Relaxed structures from a DFT study of interstitial F in amorphous In-Ga-Zn oxide (In:Ga:Zn = 1:2:1)

They can include metastable forms and reference structures, such as a clean host or a free molecule. Learned potentials proposed many of the starting structures, and made any amorphous part.

A periodic cell (FGa36In18O99Zn18, charge -1), relaxed in r2SCAN:
172
Lattice="12.8322 0 0 0 12.8322 0 0 0 12.8322" pbc="T T T"
Zn 7.618 1.476 0.059
O 6.686 7.965 0.131
O 9.462 7.09 0.312
O 11.859 9.087 0.315
Zn 2.43 2.309 0.362
O 8.759 10.121 0.385
O 12.317 6.311 0.509
O 10.615 12.355 0.569
O 4.673 0.098 0.673
O 5.87 10.322 0.685
O 7.74 12.502 0.733
O 4.231 8.114 0.867
O 6.46 2.725 0.977
Ga 10.128 2.796 0.96
O 1.49 3.82 1.138
O 4.323 5.289 1.059
O 1.545 7.771 1.145
O 2.937 10.756 1.117
Ga 7.377 9.352 1.322
In 12.44 0.071 1.369
O 1.627 0.541 1.43
O 11.769 2.121 1.429
O 7.313 5.492 1.551
Ga 4.63 11.335 1.586
Ga 9.225 11.657 1.609
Zn 5.191 1.558 1.922
In 5.604 6.808 1.935
Ga 2.267 9.271 1.993
Ga 11.907 9.447 2.104
O 3.52 2.387 2.16
Ga 0.085 3.357 2.181
Ga 7.343 3.784 2.229
Zn 8.873 6.549 2.153
Zn 3.153 4.308 2.326
O 9.015 2.963 2.438
In 0.221 6.402 2.398
O 7.401 8.024 2.661
O 10.643 10.699 2.679
O 11.94 4.711 2.888
O 0.707 9.879 2.889
O 7.679 10.599 2.866
O 8.803 0.178 2.96
Zn 2.205 1.316 3.115
O 11.695 7.887 3.109
O 1.902 5.586 3.374
O 4.882 11.118 3.404
O 3.217 8.809 3.503
O 12.378 12.828 3.473
O 5.948 0.821 3.649
Ga 7.266 12.258 3.683
O 0.739 2.572 3.84
O 6.397 3.713 3.786
O 9.584 6.063 3.846
O 4.819 6.336 3.793
Ga 9.361 1.606 3.962
Ga 7.64 9.177 4.135
Ga 11.292 11.511 4.248
Zn 2.974 6.99 4.258
F 3.702 3.958 4.397
Zn 10.741 4.565 4.45
Ga 10.457 7.565 4.434
O 10.793 2.582 4.597
Ga 12.224 1.412 4.68
Ga 4.44 9.541 4.654
O 2.472 0.446 4.785
Zn 0.675 9.269 4.839
In 4.388 12.593 4.85
Ga 5.518 5.031 4.875
O 9.221 8.868 4.915
In 1.498 4.269 5.03
O 10.334 0.035 5.075
Ga 6.265 2.209 5.069
O 6.186 9.118 5.228
O 8.072 1.863 5.281
O 11.87 10.279 5.439
O 7.426 11.75 5.428
O 1.222 7.461 5.468
O 12.49 4.974 5.86
O 3.884 8.096 5.956
O 4.229 10.836 5.991
O 6.438 6.273 6.064
O 11.151 7.501 6.108
O 5.155 1.069 6.224
O 5.723 3.664 6.158
O 12.796 0.875 6.343
O 9.479 4.447 6.438
O 2.751 5.427 6.417
Ga 1.808 1.004 6.454
O 2.072 2.827 6.57
O 1.411 9.96 6.603
In 9.136 12.232 6.6
Ga 12.709 6.715 6.683
Zn 9.008 2.664 6.81
Ga 5.478 7.642 6.823
Zn 9.767 8.828 6.833
Zn 6.676 10.543 6.796
Zn 8.125 5.762 6.927
Ga 2.613 7.217 7.05
Ga 2.868 10.783 7.226
Zn 11.204 4.414 7.314
O 8.644 10.401 7.545
O 2.606 12.584 7.545
Ga 2.901 4.072 7.621
In 12.499 10.434 7.561
O 9.304 1.084 7.846
O 8.714 7.387 7.922
O 10.958 11.821 7.937
Ga 5.25 0.595 8.023
Ga 5.97 3.605 7.956
O 6.234 8.924 8.012
O 1.124 7.166 8.122
O 4.237 6.946 8.198
O 6.114 11.823 8.228
In 11.698 0.86 8.324
O 6.55 1.912 8.391
O 11.649 2.95 8.433
O 11.711 5.967 8.372
O 11.105 9.103 8.426
O 7.206 4.817 8.46
O 4.321 3.733 8.679
O 3.393 10.005 8.815
O 0.89 1.377 9.008
O 1.829 4.315 9.183
Ga 7.551 8.234 9.15
Zn 5.251 10.415 9.221
In 10.36 7.268 9.34
In 9.8 10.591 9.337
Ga 0.448 3.071 9.392
O 0.587 11.299 9.412
O 4.14 0.728 9.481
In 8.028 1.113 9.599
In 2.185 12.76 9.723
In 0.442 5.985 9.845
O 8.921 2.973 9.86
Ga 4.724 6.965 9.943
Ga 8.002 4.523 10.064
O 6.538 7.176 10.245
O 8.946 8.831 10.289
Zn 3.487 4.019 10.423
O 11.235 0.974 10.47
O 9.238 5.842 10.545
Ga 2.618 9.644 10.487
O 8.802 12.178 10.534
O 12.523 4.036 10.757
In 10.709 3.003 10.881
O 6.077 10.091 10.913
O 11.629 7.104 11.032
O 3.927 8.383 11.011
O 4.197 5.674 11.108
O 10.939 10.817 11.103
Ga 12.776 10.75 11.097
O 6.643 0.759 11.248
O 0.956 9.194 11.171
O 2.964 11.305 11.207
In 4.58 1.006 11.495
O 1.494 6.632 11.463
O 6.995 4.603 11.596
Ga 10.318 12.724 11.632
O 2.439 0.899 11.752
O 4.044 2.983 11.936
In 7.18 11.507 11.887
In 7.748 6.505 12.007
Zn 10.117 9.136 12.246
Ga 5.232 8.985 12.275
O 9.489 1.73 12.381
Ga 10.809 5.987 12.395
Ga 0.252 7.78 12.374
O 0.411 11.777 12.541
Zn 5.416 4.177 12.619
O 10.303 4.23 12.633
In 3.102 6.617 12.709
Ga 2.213 12.154 12.821

A periodic cell (FGa36In18O99Zn18, charge -1), relaxed in HSE06:
172
Lattice="12.8322 0 0 0 12.8322 0 0 0 12.8322" pbc="T T T"
Zn 7.624 1.467 0.057
O 6.72 7.98 0.113
O 9.464 7.072 0.31
O 11.87 9.087 0.332
Zn 2.451 2.302 0.366
O 8.774 10.116 0.41
O 12.332 6.325 0.519
O 10.622 12.365 0.566
O 4.686 0.087 0.668
O 5.865 10.314 0.688
O 7.757 12.488 0.715
O 4.27 8.074 0.831
O 6.471 2.716 0.985
Ga 10.135 2.806 0.965
O 4.311 5.286 1.042
O 1.499 3.807 1.141
O 1.557 7.786 1.146
O 2.929 10.752 1.116
Ga 7.374 9.36 1.323
In 12.437 0.09 1.367
O 1.619 0.534 1.431
O 11.775 2.133 1.429
O 7.293 5.48 1.585
Ga 4.623 11.326 1.582
Ga 9.235 11.656 1.602
Zn 5.199 1.542 1.924
In 5.601 6.79 1.924
Ga 2.245 9.287 2.011
Ga 11.908 9.446 2.119
O 3.531 2.378 2.156
Ga 0.095 3.361 2.181
Ga 7.342 3.771 2.241
Zn 8.847 6.546 2.153
Zn 3.155 4.305 2.325
O 9.017 2.958 2.434
In 0.227 6.41 2.401
O 7.384 8.027 2.652
O 10.65 10.704 2.682
O 11.961 4.718 2.881
O 0.7 9.881 2.913
O 7.666 10.595 2.878
O 8.808 0.173 2.952
Zn 2.202 1.325 3.11
O 11.707 7.887 3.118
O 1.892 5.591 3.381
O 4.849 11.12 3.401
O 12.364 0.009 3.466
O 3.239 8.794 3.476
O 5.954 0.798 3.657
Ga 7.287 12.255 3.698
O 0.739 2.582 3.842
O 6.393 3.688 3.79
O 9.605 6.062 3.833
O 4.832 6.306 3.778
Ga 9.366 1.598 3.958
Ga 7.63 9.165 4.129
Ga 11.293 11.522 4.247
Zn 2.993 6.985 4.251
F 3.685 3.954 4.399
Zn 10.755 4.562 4.434
Ga 10.46 7.56 4.436
O 10.794 2.577 4.583
Ga 4.43 9.546 4.645
Ga 12.228 1.42 4.678
O 2.491 0.459 4.78
Ga 5.534 5.017 4.873
O 9.205 8.84 4.911
Zn 0.654 9.274 4.87
In 4.388 12.585 4.852
In 1.491 4.277 5.032
O 10.326 0.034 5.074
Ga 6.268 2.191 5.07
O 6.176 9.129 5.221
O 8.075 1.86 5.266
O 7.453 11.755 5.438
O 1.228 7.47 5.486
O 11.857 10.303 5.453
O 12.493 4.984 5.86
O 3.882 8.083 5.939
O 4.184 10.834 5.974
O 6.431 6.267 6.065
O 11.17 7.516 6.101
O 5.162 1.051 6.225
O 5.739 3.65 6.155
O 12.796 0.878 6.338
Ga 1.806 1.005 6.436
O 2.736 5.418 6.424
O 9.476 4.44 6.46
O 2.051 2.827 6.568
O 1.386 9.978 6.628
In 9.153 12.234 6.61
Ga 12.715 6.718 6.689
Zn 9.005 2.652 6.796
Ga 5.472 7.643 6.81
Zn 9.774 8.825 6.83
Zn 6.701 10.54 6.795
Zn 8.113 5.748 6.945
Ga 2.611 7.209 7.042
Ga 2.85 10.796 7.233
Zn 11.206 4.429 7.319
O 8.668 10.411 7.548
O 2.586 12.595 7.546
Ga 2.871 4.065 7.625
In 12.487 10.446 7.577
O 9.282 1.078 7.85
O 8.728 7.38 7.92
Ga 5.252 0.579 8.026
Ga 5.954 3.586 7.953
O 6.246 8.916 7.996
O 10.963 11.838 7.956
O 1.132 7.146 8.126
O 4.236 6.965 8.187
O 6.097 11.805 8.211
In 11.709 0.863 8.338
O 6.534 1.899 8.412
O 11.655 2.94 8.407
O 11.714 5.981 8.38
O 11.104 9.112 8.433
O 7.187 4.791 8.47
O 4.302 3.717 8.659
O 3.381 10.019 8.816
O 0.872 1.374 9.049
Ga 7.561 8.226 9.13
O 1.814 4.307 9.189
Zn 5.25 10.4 9.216
In 10.367 7.273 9.346
In 9.802 10.591 9.342
Ga 0.43 3.075 9.389
O 0.582 11.308 9.417
O 4.143 0.691 9.488
In 8.03 1.12 9.602
In 2.181 12.764 9.726
O 8.906 2.973 9.896
In 0.442 5.988 9.851
Ga 4.719 6.984 9.931
Ga 7.99 4.526 10.071
O 6.531 7.197 10.229
O 8.945 8.835 10.27
Zn 3.506 4.024 10.413
O 11.215 0.989 10.472
O 9.219 5.854 10.518
Ga 2.614 9.65 10.487
O 8.803 12.184 10.534
O 12.492 4.043 10.736
In 10.697 3.004 10.895
O 6.074 10.116 10.92
O 11.625 7.095 11.038
O 3.938 8.406 10.996
O 4.177 5.694 11.081
O 10.941 10.822 11.101
Ga 12.78 10.76 11.099
O 6.642 0.753 11.244
O 0.952 9.2 11.17
O 2.934 11.31 11.206
In 4.582 0.997 11.492
O 1.491 6.638 11.467
O 6.993 4.649 11.604
Ga 10.316 12.727 11.632
O 2.454 0.896 11.761
O 4.071 2.973 11.915
In 7.177 11.518 11.879
In 7.766 6.541 11.97
Ga 5.255 8.978 12.264
Zn 10.134 9.154 12.262
O 9.495 1.741 12.396
Ga 10.827 5.991 12.414
Ga 0.264 7.789 12.382
O 0.401 11.788 12.543
Zn 5.43 4.165 12.631
O 10.323 4.235 12.635
In 3.109 6.617 12.694
Ga 2.202 12.154 12.822
